Relaxed structures: R-3m CdCN2(01-12) on I4/mmm BaO2(001)

3 cells of CdCN2(01-12) on 4 of BaO2(001), with [01-1-1] along [110]; the film is strained by +1.7% and +1.1% in the plane and −1.5% along its normal. The learned potential PET-MAD placed the film on the substrate, for up to three pairs of terminations. DFT then relaxed up to 6 Å on each side of the interface, with the rest of the substrate held and the rest of the film rigid, and the same atoms of each slab alone.

The interface (24 Ba, 21 C, 21 Cd, 42 N and 48 O atoms), relaxed in r2SCAN+rVV10:
156
Lattice="3.7904 3.7904 0 -7.5807 7.5807 0 0 0 51.2" pbc="T T F"
O -0.004 3.781 6.635
O -3.794 7.572 6.635
O -0.004 7.572 6.635
O -3.794 11.362 6.635
Ba -1.901 5.672 7.394
Ba 1.89 5.672 7.394
Ba -5.691 9.462 7.394
Ba -1.901 9.462 7.394
O -0.006 3.783 8.129
O 3.784 3.783 8.129
O -3.797 7.573 8.129
O -0.006 7.573 8.129
O 1.892 1.896 10.032
O -1.898 5.687 10.032
O 1.892 5.687 10.032
O -1.898 9.477 10.032
Ba -0.003 3.784 10.774
Ba -3.794 7.574 10.774
Ba -0.003 7.574 10.774
Ba -3.794 11.365 10.774
O -1.895 1.895 11.511
O 1.895 1.895 11.511
O -5.685 5.686 11.511
O -1.895 5.686 11.511
O 0 0 13.427
O -3.79 3.79 13.427
O 0 3.79 13.427
O -3.79 7.581 13.427
Ba -1.895 1.895 14.172
Ba 1.895 1.895 14.172
Ba -5.685 5.686 14.172
Ba -1.895 5.686 14.172
O 0 0 14.917
O -3.79 3.79 14.917
O 0 3.79 14.917
O -3.79 7.581 14.917
O -1.895 1.895 16.834
O 1.895 1.895 16.834
O -5.686 5.686 16.834
O -1.895 5.686 16.834
Ba 0 0 17.579
Ba -3.79 3.79 17.579
Ba 0 3.79 17.579
Ba -3.79 7.581 17.579
O -1.895 1.895 18.324
O 1.895 1.895 18.324
O -5.685 5.686 18.324
O -1.895 5.686 18.324
O 0 0 20.24
O -3.79 3.79 20.24
O 0 3.79 20.24
O -3.79 7.581 20.24
Ba -1.899 5.699 20.99
Ba 1.888 5.678 20.963
Ba -5.671 9.472 20.989
Ba -1.9 9.471 20.999
O 0.003 0.022 21.723
O -3.769 3.794 21.723
O -0.019 3.771 21.718
O -3.801 7.571 21.724
O 1.83 5.625 23.594
O -1.924 9.447 23.613
O -1.878 5.755 23.711
O -5.617 9.496 23.713
Ba -0.037 3.754 24.302
Ba 0.012 0.037 24.4
Ba -3.755 3.804 24.4
Ba -3.818 7.555 24.409
O 1.858 5.647 25.08
O -1.942 9.431 25.101
O 1.904 1.959 25.208
O -1.833 5.697 25.207
N -0.549 0.599 27.307
N -3.209 3.26 27.304
C 0.23 1.489 27.63
C -2.321 4.042 27.63
Cd 0.965 4.775 27.642
Cd -1.686 7.171 27.644
N -3.959 7.429 27.636
Cd -4.223 9.703 27.644
C -4.845 6.546 27.675
N -5.695 5.697 27.765
N 1.009 2.393 27.962
N -1.419 4.821 27.965
N 0.997 4.807 29.968
N -1.58 7.277 30.014
N -4.115 9.809 30.014
Cd 1.158 2.455 30.334
Cd -1.358 4.971 30.334
Cd -3.895 7.499 30.324
C 1.815 5.626 30.377
C -0.763 8.122 30.371
C -3.271 10.629 30.37
N -3.729 5.174 30.729
N -6.223 7.666 30.728
N -1.154 2.66 30.779
N 1.361 2.606 32.652
N -1.166 5.133 32.652
N -3.693 7.66 32.652
Cd -1.026 2.821 33.108
C 2.131 3.452 33.108
Cd -3.553 5.348 33.108
C -0.396 5.979 33.108
Cd -6.08 7.875 33.108
C -2.922 8.506 33.108
N 2.904 4.296 33.563
N 0.377 6.823 33.563
N -2.15 9.35 33.563
N -0.754 3.019 35.433
N -3.281 5.546 35.433
N -5.808 8.073 35.433
Cd -0.613 0.707 35.888
Cd -3.14 3.234 35.888
C 0.017 3.865 35.888
Cd -5.667 5.761 35.888
C -2.51 6.392 35.888
C -5.037 8.919 35.888
N 0.789 4.708 36.343
N -1.737 7.235 36.343
N -4.264 9.762 36.343
N -0.341 0.905 38.213
N -2.868 3.432 38.213
N -5.395 5.958 38.213
C 0.43 1.75 38.669
C -2.097 4.277 38.669
Cd 1.063 4.91 38.668
C -4.624 6.804 38.669
Cd -1.464 7.437 38.668
Cd -3.991 9.964 38.668
N 1.202 2.594 39.124
N -1.325 5.121 39.124
N -3.852 7.648 39.124
N 1.218 5.094 41.023
N -1.309 7.621 41.023
N -3.836 10.148 41.023
C -1.745 2.136 41.388
C -4.272 4.663 41.388
C -6.799 7.19 41.388
Cd 1.418 2.771 41.465
Cd -1.109 5.298 41.465
Cd -3.636 7.825 41.465
N -0.92 2.965 41.75
N -3.447 5.492 41.75
N -5.974 8.019 41.75
N 1.503 2.857 43.896
N -1.024 5.384 43.896
N -3.55 7.911 43.896
Cd -0.846 3.034 44.101
Cd -3.373 5.561 44.101
Cd -5.9 8.088 44.101
C 2.36 3.712 44.184
C -0.167 6.239 44.184
C -2.694 8.766 44.184
N -0.589 0.763 44.438
N -3.116 3.29 44.438
N -5.643 5.817 44.438

The strained slab of R-3m CdCN2(01-12) alone (21 C, 21 Cd and 42 N atoms), relaxed in r2SCAN+rVV10:
84
Lattice="3.7904 3.7904 0 -7.5807 7.5807 0 0 0 30.24" pbc="T T F"
N 3.134 4.425 6.558
N 0.607 6.951 6.558
N -1.919 9.478 6.558
C 0.184 1.474 6.83
C -2.343 4.001 6.83
C -4.87 6.528 6.83
Cd 0.866 4.683 6.918
Cd -1.661 7.21 6.918
Cd -4.188 9.737 6.918
N 1.038 2.328 7.13
N -1.489 4.855 7.13
N -4.016 7.382 7.13
N 0.944 4.759 9.242
N -1.582 7.286 9.242
N -4.109 9.813 9.242
Cd 1.135 2.426 9.554
Cd -1.392 4.953 9.554
C 1.77 5.587 9.614
Cd -3.919 7.48 9.554
C -0.757 8.114 9.614
C -3.284 10.641 9.614
N -1.192 2.627 9.983
N -3.72 5.154 9.983
N -6.246 7.681 9.983
N 1.345 2.593 11.885
N -1.182 5.12 11.885
N -3.709 7.647 11.885
Cd -1.042 2.808 12.34
C 2.115 3.439 12.34
Cd -3.569 5.335 12.34
C -0.411 5.966 12.34
Cd -6.096 7.862 12.34
C -2.938 8.492 12.34
N 2.888 4.282 12.795
N 0.361 6.809 12.795
N -2.166 9.336 12.795
N -0.769 3.005 14.665
N -3.296 5.532 14.665
N -5.823 8.059 14.665
Cd -0.629 0.694 15.12
Cd -3.156 3.22 15.12
C 0.001 3.851 15.12
Cd -5.683 5.747 15.12
C -2.526 6.378 15.12
C -5.053 8.905 15.12
N 0.774 4.695 15.575
N -1.753 7.222 15.575
N -4.28 9.749 15.575
N -0.357 0.891 17.445
N -2.884 3.418 17.445
N -5.411 5.945 17.445
C 0.414 1.737 17.901
C -2.113 4.264 17.901
Cd 1.047 4.896 17.9
C -4.64 6.791 17.901
Cd -1.48 7.423 17.9
Cd -4.007 9.95 17.9
N 1.186 2.581 18.356
N -1.341 5.107 18.356
N -3.867 7.634 18.356
N 1.202 5.081 20.255
N -1.325 7.608 20.255
N -3.852 10.135 20.255
C -1.761 2.122 20.62
C -4.288 4.649 20.62
C -6.815 7.176 20.62
Cd 1.402 2.757 20.697
Cd -1.125 5.284 20.697
Cd -3.652 7.811 20.697
N -0.936 2.952 20.982
N -3.463 5.478 20.982
N -5.99 8.005 20.982
N 1.488 2.844 23.128
N -1.039 5.37 23.128
N -3.566 7.897 23.128
Cd -0.862 3.02 23.333
Cd -3.389 5.547 23.333
Cd -5.916 8.074 23.333
C 2.344 3.699 23.416
C -0.183 6.226 23.416
C -2.71 8.752 23.416
N -0.605 0.749 23.67
N -3.132 3.276 23.67
N -5.659 5.803 23.67
